Relaxed structures from a DFT study of F on O's site next to N on O's site in Ga2O3 (C2/m); on the O site with 3 Ga at a mean 1.91 Å and the O site with 3 Ga at a mean 1.87 Å

They can include metastable forms, forms that only their symmetry keeps from distorting, and reference structures, such as a clean host or a free molecule. Many lattices were held, and may come from another functional. Learned potentials proposed many of the starting structures, and made any amorphous part.

A supercell with the defect (1 F, 68 Ga, 1 N and 100 O atoms, charge +1, net moment 1 μB), relaxed in HSE06:
170
Lattice="-3.3507 -4.5598 -11.2842 -1.3888 -12.1593 5.641 -10.8679 6.0797 -5.6454" pbc="T T T"
Ga -13.512 1.518 -15.27
O -13.062 -4.561 -13.488
O -13.065 -1.521 -13.492
O -13.065 1.516 -13.495
Ga -10.175 -3.05 -12.94
Ga -10.176 -0.018 -12.95
O -9.185 -1.533 -12.653
O -9.187 -4.571 -12.636
Ga -13.415 -6.075 -12.325
Ga -13.408 -3.037 -12.337
Ga -13.404 -0.002 -12.336
O -5.385 -4.568 -11.655
O -11.514 -0.008 -11.65
O -11.508 -6.083 -11.633
O -11.517 -3.046 -11.644
O -7.432 -6.085 -10.953
O -13.58 -7.599 -10.919
O -13.58 -4.56 -10.926
O -7.443 -3.054 -10.918
O -13.57 -1.522 -10.927
Ga -11.672 -10.644 -10.243
Ga -11.714 -7.605 -10.233
Ga -5.534 -6.082 -10.247
Ga -11.705 -4.546 -10.241
Ga -5.554 -3.049 -10.239
Ga -11.678 -1.515 -10.241
Ga -11.683 1.518 -10.243
O -3.633 -6.081 -9.92
O -9.779 -4.545 -9.885
O -9.764 -1.524 -9.901
O -9.771 1.515 -9.916
O -9.787 -7.611 -9.807
Ga -8.841 -6.076 -9.812
Ga -8.755 -9.135 -9.6
Ga -8.765 -3.032 -9.604
Ga -8.781 -0.001 -9.624
O -12.021 -12.16 -9.084
O -12.035 -9.133 -9.084
O -5.911 -7.59 -9.086
O -12.035 -6.066 -9.087
O -5.909 -4.573 -9.084
O -12.029 -3.032 -9.08
O -5.902 -1.533 -9.074
O -12.024 0.003 -9.081
O -11.996 3.048 -9.088
F -8.282 -6.038 -7.977
O -8.311 -12.184 -7.854
O -8.316 0.017 -7.851
O -8.29 -9.143 -7.827
O -8.329 -3.037 -7.821
Ga -5.443 -13.679 -7.304
Ga -5.445 -10.64 -7.305
Ga -11.573 -9.15 -7.309
Ga -5.429 -7.602 -7.32
Ga -11.581 -6.051 -7.314
Ga -5.434 -4.558 -7.315
Ga -11.565 -3.019 -7.31
Ga -5.441 -1.523 -7.302
Ga -11.569 0.01 -7.307
Ga -11.558 3.045 -7.308
O -4.455 -12.159 -7.016
O -10.569 -10.665 -7.018
O -4.456 -9.12 -7.015
N -10.531 -7.591 -7.024
O -4.453 -6.08 -7.017
O -10.553 -4.541 -7.042
O -4.454 -3.043 -7.009
O -10.573 -1.506 -7.012
O -10.575 1.525 -7.016
O -10.565 4.564 -7.039
Ga -8.665 -13.696 -6.689
Ga -8.658 -10.689 -6.692
Ga -2.539 -3.044 -6.695
Ga -8.664 -1.479 -6.689
Ga -8.667 1.531 -6.683
Ga -8.665 -7.728 -6.556
Ga -8.708 -4.446 -6.561
O -6.778 -13.691 -6.003
O -6.775 -10.646 -5.994
O -12.911 -9.132 -6.011
O -6.8 -7.572 -6.041
O -12.91 -6.063 -6.014
O -6.801 -4.567 -6.034
O -6.78 -1.52 -5.999
O -6.778 1.523 -5.999
O -8.828 -12.171 -5.279
O -8.823 -6.052 -5.328
O -2.702 -4.561 -5.281
O -2.699 -1.52 -5.283
O -8.832 0.008 -5.276
O -8.827 3.043 -5.28
O -8.813 -9.161 -5.231
O -8.837 -3.01 -5.238
Ga -6.941 -12.175 -4.588
Ga -6.924 -9.153 -4.557
Ga -13.073 -7.599 -4.613
Ga -6.921 -6.072 -4.604
Ga -6.928 -3.019 -4.579
Ga -6.941 0.011 -4.592
Ga -6.941 3.04 -4.591
O -11.117 -7.597 -4.394
O -5.034 -15.209 -4.27
O -5.035 -12.166 -4.268
O -5.027 -9.119 -4.276
O -5.025 -6.083 -4.283
O -11.147 -4.552 -4.294
O -5.028 -3.042 -4.269
O -11.166 -1.507 -4.269
O -5.031 0.001 -4.265
O -11.162 1.526 -4.269
Ga -4.053 -13.686 -3.976
Ga -4.048 -10.646 -3.98
Ga -10.187 -9.131 -3.962
Ga -4.033 -7.601 -3.982
Ga -10.165 -6.069 -3.995
Ga -4.038 -4.563 -3.988
Ga -4.039 -1.518 -3.993
Ga -10.173 0.008 -3.977
Ga -10.164 3.039 -3.982
Ga -10.196 -3.022 -3.95
O -7.28 -7.596 -3.457
O -7.278 -10.659 -3.42
O -7.271 -4.554 -3.445
O -7.283 -1.511 -3.434
O -7.283 1.52 -3.429
O -3.587 -13.682 -2.206
O -3.59 -10.64 -2.209
O -9.715 -9.109 -2.204
O -3.586 -7.6 -2.208
O -9.71 -6.078 -2.227
O -3.588 -4.565 -2.213
O -9.708 -3.034 -2.193
O -3.58 -1.526 -2.221
O -3.578 1.514 -2.213
Ga -6.827 -7.597 -1.673
Ga -6.825 -4.557 -1.662
Ga -6.837 -1.519 -1.667
Ga -6.822 -10.644 -1.647
O -5.84 -12.166 -1.364
O -5.841 -9.117 -1.383
O -5.84 -6.078 -1.38
O -11.963 -4.557 -1.382
O -5.845 -3.034 -1.335
Ga -3.93 -12.159 -1.053
Ga -3.927 -9.12 -1.051
Ga -3.914 -3.049 -1.074
Ga -3.913 -0.001 -1.075
Ga -10.049 -7.591 -1.044
Ga -3.929 -6.084 -1.049
Ga -10.056 -4.561 -1.049
O -2.033 -9.118 -0.368
O -8.162 -7.592 -0.37
O -2.042 -6.073 -0.365
O -8.163 -4.554 -0.362
O -2.035 -3.037 -0.37
O -10.217 -6.078 0.35
O -4.093 -10.636 0.36
O -4.092 -7.6 0.359
O -4.096 -4.55 0.363
Ga -2.204 -10.635 1.041
Ga -2.208 -7.595 1.048
Ga -2.203 -4.559 1.043
O -6.42 -9.121 1.367
O -6.409 -6.077 1.38
Ga -5.432 -10.638 1.655
Ga -5.429 -7.606 1.658
O -2.516 -12.164 2.195
O -2.536 -9.121 2.202
O -2.554 -6.074 2.205
Ga -2.08 -12.157 3.974
